Relaxed structures from a DFT study of Al(hfac)(CH3)2 adsorbed on Cu(111)

They can include metastable forms and reference structures, such as a clean host or a free molecule. Learned potentials proposed many of the starting structures, and made any amorphous part.

A slab (AlC7Cu100F6H7O2), relaxed in rev-vdW-DF2 with the first 50 atoms held:
123
Lattice="12.7551 0 0 -6.3776 11.0463 0 0 0 27.5" pbc="T T F"
Cu 1.275 0.736 6
Cu 3.826 0.736 6
Cu 6.378 0.736 6
Cu 8.929 0.736 6
Cu 11.48 0.736 6
Cu 0 2.946 6
Cu 2.551 2.946 6
Cu 5.102 2.946 6
Cu 7.653 2.946 6
Cu 10.204 2.946 6
Cu -1.276 5.155 6
Cu 1.275 5.155 6
Cu 3.826 5.155 6
Cu 6.378 5.155 6
Cu 8.929 5.155 6
Cu -2.551 7.364 6
Cu 0 7.364 6
Cu 2.551 7.364 6
Cu 5.102 7.364 6
Cu 7.653 7.364 6
Cu -3.827 9.573 6
Cu -1.276 9.573 6
Cu 1.275 9.573 6
Cu 3.826 9.573 6
Cu 6.378 9.573 6
Cu 0 0 8.083
Cu 2.551 0 8.083
Cu 5.102 0 8.083
Cu 7.653 0 8.083
Cu 10.204 0 8.083
Cu -1.276 2.209 8.083
Cu 1.276 2.209 8.083
Cu 3.826 2.209 8.083
Cu 6.378 2.209 8.083
Cu 8.929 2.209 8.083
Cu -2.551 4.418 8.083
Cu 0 4.418 8.083
Cu 2.551 4.418 8.083
Cu 5.102 4.418 8.083
Cu 7.653 4.418 8.083
Cu -3.827 6.628 8.083
Cu -1.276 6.628 8.083
Cu 1.275 6.628 8.083
Cu 3.826 6.628 8.083
Cu 6.378 6.628 8.083
Cu -5.102 8.837 8.083
Cu -2.551 8.837 8.083
Cu 0 8.837 8.083
Cu 2.551 8.837 8.083
Cu 5.102 8.837 8.083
Cu 0 1.469 10.142
Cu 2.547 1.473 10.148
Cu 5.091 1.474 10.145
Cu 7.661 1.475 10.13
Cu 10.209 1.471 10.141
Cu -1.279 3.681 10.133
Cu 1.26 3.691 10.142
Cu 3.818 3.687 10.144
Cu 6.377 3.68 10.139
Cu 8.932 3.678 10.133
Cu 2.537 5.898 10.147
Cu 5.092 5.895 10.142
Cu 7.645 5.89 10.132
Cu 3.81 8.109 10.141
Cu 6.371 8.107 10.138
Cu -0.009 10.308 10.144
Cu 2.551 10.313 10.138
Cu 5.105 10.315 10.141
Cu -2.556 5.913 10.165
Cu -0.013 5.919 10.168
Cu -3.814 8.106 10.207
Cu -1.301 8.104 10.228
Cu 1.241 8.101 10.17
Cu -5.078 10.295 10.183
Cu -2.552 10.3 10.209
Cu 1.254 0.747 12.204
Cu 11.476 0.74 12.213
Cu 3.809 0.786 12.212
Cu 6.403 0.796 12.164
Cu 8.939 0.754 12.204
Cu -0.008 2.938 12.207
Cu 7.646 2.948 12.199
Cu 10.197 2.934 12.204
Cu 2.527 2.973 12.191
Cu 5.093 2.977 12.191
Cu -1.285 5.099 12.171
Cu 6.343 5.147 12.191
Cu 8.883 5.104 12.17
Cu 1.265 5.156 12.204
Cu 3.807 5.166 12.21
Cu 7.584 7.342 12.164
Cu 2.543 7.369 12.194
Cu 5.067 7.369 12.191
Cu 1.324 9.613 12.179
Cu 3.835 9.587 12.202
Cu 6.356 9.58 12.202
Cu -1.219 9.67 12.241
Cu -2.637 7.268 12.345
Cu -0.021 7.374 12.313
Cu -3.842 9.585 12.335
H 3.46 1.343 14.214
C -0.542 7.978 14.276
O -0.671 9.374 14.283
C -1.776 7.226 14.466
C -3.072 7.77 14.489
O -3.347 9.107 14.461
H -1.676 6.174 14.745
H 5.155 1.494 14.772
F 7.352 7.287 14.796
F 1.778 8.113 14.885
C 4.187 1.012 14.993
F 8.763 5.622 15.049
F 0.777 6.17 15.126
C 8.609 6.963 15.206
C 0.595 7.518 15.189
Al -2.03 10.119 15.327
H 3.804 1.482 15.918
F -4.109 7.213 16.536
F 0.353 7.816 16.491
C -1.974 9.599 17.215
H -1.956 8.52 17.414
H -2.865 10.01 17.719
H -1.093 10.037 17.71

A slab (AlC7Cu100F6H7O2), relaxed in rev-vdW-DF2 with the first 50 atoms held:
123
Lattice="12.7551 0 0 -6.3776 11.0463 0 0 0 27.5" pbc="T T F"
Cu 1.275 0.736 6
Cu 3.826 0.736 6
Cu 6.378 0.736 6
Cu 8.929 0.736 6
Cu 11.48 0.736 6
Cu 0 2.946 6
Cu 2.551 2.946 6
Cu 5.102 2.946 6
Cu 7.653 2.946 6
Cu 10.204 2.946 6
Cu -1.276 5.155 6
Cu 1.275 5.155 6
Cu 3.826 5.155 6
Cu 6.378 5.155 6
Cu 8.929 5.155 6
Cu -2.551 7.364 6
Cu 0 7.364 6
Cu 2.551 7.364 6
Cu 5.102 7.364 6
Cu 7.653 7.364 6
Cu -3.827 9.573 6
Cu -1.276 9.573 6
Cu 1.275 9.573 6
Cu 3.826 9.573 6
Cu 6.378 9.573 6
Cu 0 0 8.083
Cu 2.551 0 8.083
Cu 5.102 0 8.083
Cu 7.653 0 8.083
Cu 10.204 0 8.083
Cu -1.276 2.209 8.083
Cu 1.276 2.209 8.083
Cu 3.826 2.209 8.083
Cu 6.378 2.209 8.083
Cu 8.929 2.209 8.083
Cu -2.551 4.418 8.083
Cu 0 4.418 8.083
Cu 2.551 4.418 8.083
Cu 5.102 4.418 8.083
Cu 7.653 4.418 8.083
Cu -3.827 6.628 8.083
Cu -1.276 6.628 8.083
Cu 1.275 6.628 8.083
Cu 3.826 6.628 8.083
Cu 6.378 6.628 8.083
Cu -5.102 8.837 8.083
Cu -2.551 8.837 8.083
Cu 0 8.837 8.083
Cu 2.551 8.837 8.083
Cu 5.102 8.837 8.083
Cu 0.001 1.478 10.145
Cu -1.273 3.682 10.141
Cu 1.275 3.681 10.145
Cu 3.822 3.685 10.145
Cu 6.372 3.683 10.14
Cu 8.932 3.681 10.134
Cu -2.548 5.89 10.137
Cu -0.006 5.896 10.144
Cu 2.545 5.895 10.146
Cu 5.098 5.897 10.146
Cu 7.651 5.891 10.143
Cu -3.828 8.098 10.136
Cu 1.268 8.108 10.143
Cu 3.82 8.102 10.144
Cu 6.37 8.102 10.145
Cu -5.108 10.316 10.139
Cu 5.095 10.313 10.144
Cu 2.566 1.463 10.162
Cu 5.098 1.469 10.18
Cu 7.634 1.462 10.184
Cu 10.194 1.473 10.152
Cu -1.281 8.127 10.176
Cu -2.542 10.313 10.181
Cu -0.034 10.328 10.227
Cu 2.54 10.318 10.152
Cu 1.258 0.737 12.198
Cu 8.951 0.742 12.224
Cu 11.489 0.74 12.197
Cu -0.003 2.951 12.209
Cu 2.54 2.963 12.192
Cu 5.098 3.011 12.187
Cu 7.664 2.999 12.174
Cu 10.213 2.965 12.194
Cu -1.277 5.15 12.201
Cu 1.271 5.156 12.204
Cu 3.814 5.179 12.207
Cu 6.372 5.178 12.21
Cu 8.924 5.16 12.204
Cu -2.579 7.332 12.182
Cu 0.003 7.35 12.196
Cu 2.546 7.368 12.209
Cu 5.093 7.37 12.212
Cu 7.632 7.357 12.205
Cu -3.886 9.542 12.159
Cu 1.277 9.56 12.196
Cu 3.829 9.565 12.196
Cu 6.357 9.572 12.209
Cu 3.812 0.736 12.285
Cu 6.4 0.796 12.303
Cu -1.315 9.512 12.362
H 9.097 0.203 14.182
C 4.477 0.469 14.242
O 5.758 1.042 14.319
H 8.857 1.977 14.516
H -2.917 9.584 14.536
C -1.93 10.051 14.483
C 8.799 0.961 14.95
F 3.48 2.547 14.944
F 2.211 0.752 14.986
F -0.121 7.079 15.138
F -2.291 7.384 15.119
C -0.884 9.348 15.093
C 3.487 1.206 15.151
O 0.272 9.803 15.455
Al 6.989 0.567 15.639
C -1.114 7.905 15.554
H 9.589 0.904 15.718
F 3.784 1.023 16.464
F -1.131 7.864 16.904
C 6.595 1.172 17.459
H 6.238 2.215 17.477
H 5.837 0.56 17.968
H 7.513 1.136 18.067

A slab (AlC7Cu100F6H7O2), relaxed in rev-vdW-DF2 with the first 50 atoms held:
123
Lattice="12.7551 0 0 -6.3776 11.0463 0 0 0 27.5" pbc="T T F"
Cu 1.275 0.736 6
Cu 3.826 0.736 6
Cu 6.378 0.736 6
Cu 8.929 0.736 6
Cu 11.48 0.736 6
Cu 0 2.946 6
Cu 2.551 2.946 6
Cu 5.102 2.946 6
Cu 7.653 2.946 6
Cu 10.204 2.946 6
Cu -1.276 5.155 6
Cu 1.275 5.155 6
Cu 3.826 5.155 6
Cu 6.378 5.155 6
Cu 8.929 5.155 6
Cu -2.551 7.364 6
Cu 0 7.364 6
Cu 2.551 7.364 6
Cu 5.102 7.364 6
Cu 7.653 7.364 6
Cu -3.827 9.573 6
Cu -1.276 9.573 6
Cu 1.275 9.573 6
Cu 3.826 9.573 6
Cu 6.378 9.573 6
Cu 0 0 8.083
Cu 2.551 0 8.083
Cu 5.102 0 8.083
Cu 7.653 0 8.083
Cu 10.204 0 8.083
Cu -1.276 2.209 8.083
Cu 1.276 2.209 8.083
Cu 3.826 2.209 8.083
Cu 6.378 2.209 8.083
Cu 8.929 2.209 8.083
Cu -2.551 4.418 8.083
Cu 0 4.418 8.083
Cu 2.551 4.418 8.083
Cu 5.102 4.418 8.083
Cu 7.653 4.418 8.083
Cu -3.827 6.628 8.083
Cu -1.276 6.628 8.083
Cu 1.275 6.628 8.083
Cu 3.826 6.628 8.083
Cu 6.378 6.628 8.083
Cu -5.102 8.837 8.083
Cu -2.551 8.837 8.083
Cu 0 8.837 8.083
Cu 2.551 8.837 8.083
Cu 5.102 8.837 8.083
Cu 5.1 1.474 10.149
Cu -1.279 3.684 10.149
Cu 6.376 3.685 10.148
Cu 5.101 5.894 10.149
Cu -5.105 10.309 10.149
Cu -2.554 10.31 10.148
Cu -0.001 10.311 10.15
Cu -0.003 1.474 10.152
Cu 2.548 1.477 10.158
Cu 7.651 1.473 10.152
Cu 10.202 1.474 10.152
Cu 1.276 3.682 10.159
Cu 3.821 3.682 10.158
Cu 8.926 3.683 10.152
Cu -2.554 5.892 10.151
Cu -0.004 5.893 10.15
Cu 2.549 5.893 10.152
Cu 7.651 5.893 10.152
Cu -3.829 8.101 10.151
Cu -1.277 8.101 10.15
Cu 1.274 8.102 10.151
Cu 3.825 8.102 10.152
Cu 6.375 8.102 10.152
Cu 2.55 10.31 10.151
Cu 5.1 10.31 10.152
Cu 1.266 0.732 12.208
Cu 3.826 0.732 12.209
Cu 6.371 0.737 12.218
Cu 8.922 0.738 12.213
Cu 11.472 0.738 12.217
Cu -0.013 2.947 12.209
Cu 5.104 2.946 12.207
Cu 7.647 2.948 12.21
Cu 10.198 2.948 12.214
Cu 2.545 2.95 12.232
Cu -1.282 5.158 12.215
Cu 1.267 5.166 12.209
Cu 3.826 5.166 12.207
Cu 6.372 5.159 12.214
Cu 8.924 5.159 12.214
Cu -2.556 7.366 12.21
Cu -0.005 7.369 12.215
Cu 2.546 7.37 12.217
Cu 5.098 7.369 12.216
Cu 7.648 7.367 12.214
Cu -3.83 9.577 12.212
Cu -1.279 9.577 12.21
Cu 1.27 9.576 12.214
Cu 3.821 9.576 12.216
Cu 6.372 9.575 12.216
H 2.944 2.823 14.361
H 1.347 2.684 15.16
C 2.369 3.081 15.28
H 2.302 4.179 15.334
F 7.582 3.085 15.398
F -3.46 8.978 15.439
F 8.256 1.009 15.546
F -1.322 8.523 15.527
H 0.071 10.48 15.701
C 5.666 0.14 15.963
C 7.452 1.942 16.099
C -2.319 9.223 16.11
C 5.981 1.489 16.153
C -2.02 10.734 16.161
O 5.165 2.422 16.448
O 3.347 0.402 16.461
Al 3.324 2.252 16.781
F 7.888 2.172 17.359
F -2.468 8.762 17.374
C 2.976 2.584 18.669
H 1.929 2.37 18.935
H 3.164 3.636 18.936
H 3.612 1.965 19.322

A slab (AlC7Cu100F6H7O2), relaxed in rev-vdW-DF2 with the first 50 atoms held:
123
Lattice="12.7551 0 0 -6.3776 11.0463 0 0 0 27.5" pbc="T T F"
Cu 1.275 0.736 6
Cu 3.826 0.736 6
Cu 6.378 0.736 6
Cu 8.929 0.736 6
Cu 11.48 0.736 6
Cu 0 2.946 6
Cu 2.551 2.946 6
Cu 5.102 2.946 6
Cu 7.653 2.946 6
Cu 10.204 2.946 6
Cu -1.276 5.155 6
Cu 1.275 5.155 6
Cu 3.826 5.155 6
Cu 6.378 5.155 6
Cu 8.929 5.155 6
Cu -2.551 7.364 6
Cu 0 7.364 6
Cu 2.551 7.364 6
Cu 5.102 7.364 6
Cu 7.653 7.364 6
Cu -3.827 9.573 6
Cu -1.276 9.573 6
Cu 1.275 9.573 6
Cu 3.826 9.573 6
Cu 6.378 9.573 6
Cu 0 0 8.083
Cu 2.551 0 8.083
Cu 5.102 0 8.083
Cu 7.653 0 8.083
Cu 10.204 0 8.083
Cu -1.276 2.209 8.083
Cu 1.276 2.209 8.083
Cu 3.826 2.209 8.083
Cu 6.378 2.209 8.083
Cu 8.929 2.209 8.083
Cu -2.551 4.418 8.083
Cu 0 4.418 8.083
Cu 2.551 4.418 8.083
Cu 5.102 4.418 8.083
Cu 7.653 4.418 8.083
Cu -3.827 6.628 8.083
Cu -1.276 6.628 8.083
Cu 1.275 6.628 8.083
Cu 3.826 6.628 8.083
Cu 6.378 6.628 8.083
Cu -5.102 8.837 8.083
Cu -2.551 8.837 8.083
Cu 0 8.837 8.083
Cu 2.551 8.837 8.083
Cu 5.102 8.837 8.083
Cu 5.101 1.484 10.13
Cu 7.646 1.485 10.133
Cu 3.816 3.685 10.143
Cu 6.37 3.698 10.134
Cu 8.921 3.687 10.132
Cu -2.552 5.886 10.142
Cu -0.003 5.889 10.142
Cu 2.544 5.888 10.139
Cu 5.102 5.902 10.14
Cu 7.643 5.904 10.139
Cu -3.83 8.099 10.14
Cu -1.275 8.098 10.146
Cu 1.27 8.098 10.145
Cu 3.826 8.1 10.136
Cu -2.555 10.309 10.139
Cu -0.004 10.312 10.146
Cu 2.544 10.312 10.136
Cu 2.537 1.47 10.162
Cu 10.216 1.462 10.168
Cu -1.259 3.666 10.174
Cu 1.256 3.662 10.188
Cu 6.369 8.136 10.171
Cu -5.111 10.314 10.173
Cu 5.107 10.329 10.197
Cu -0.009 1.459 10.264
Cu 1.39 0.723 12.249
Cu 3.889 0.724 12.168
Cu 6.369 0.74 12.206
Cu 8.85 0.731 12.173
Cu 2.574 2.968 12.209
Cu 5.117 2.96 12.183
Cu 7.625 2.965 12.189
Cu 10.153 2.982 12.161
Cu -1.281 5.17 12.201
Cu 1.269 5.17 12.201
Cu 3.828 5.178 12.189
Cu 6.368 5.171 12.205
Cu 8.909 5.176 12.189
Cu -2.542 7.351 12.206
Cu -0.004 7.36 12.213
Cu 2.533 7.355 12.208
Cu 5.087 7.368 12.197
Cu 7.65 7.368 12.191
Cu -3.772 9.535 12.182
Cu 3.76 9.536 12.172
Cu -1.261 9.561 12.211
Cu 1.252 9.562 12.209
Cu 11.336 0.744 12.348
Cu -0.003 2.959 12.343
Cu 6.371 9.597 12.312
H 3.453 2.803 14.115
O 1.367 0.179 14.294
C 6.62 10.389 14.279
C 11.714 0.007 14.468
C 11.507 1.397 14.498
O -0.253 2.327 14.469
H 4.488 10.421 14.74
F 9.886 3.139 14.805
F -4.813 8.481 14.899
F 9.19 1.069 15.046
C 2.814 2.952 15.017
H 2.492 4.008 15.019
F 5.76 8.317 15.115
C 10.257 1.895 15.211
C 6.813 9.177 15.191
Al 1.296 1.733 15.333
H 3.524 2.834 15.856
F 10.485 1.986 16.543
F 6.924 9.538 16.495
C 0.888 1.408 17.222
H -0.04 0.857 17.422
H 1.709 0.853 17.704
H 0.809 2.38 17.737
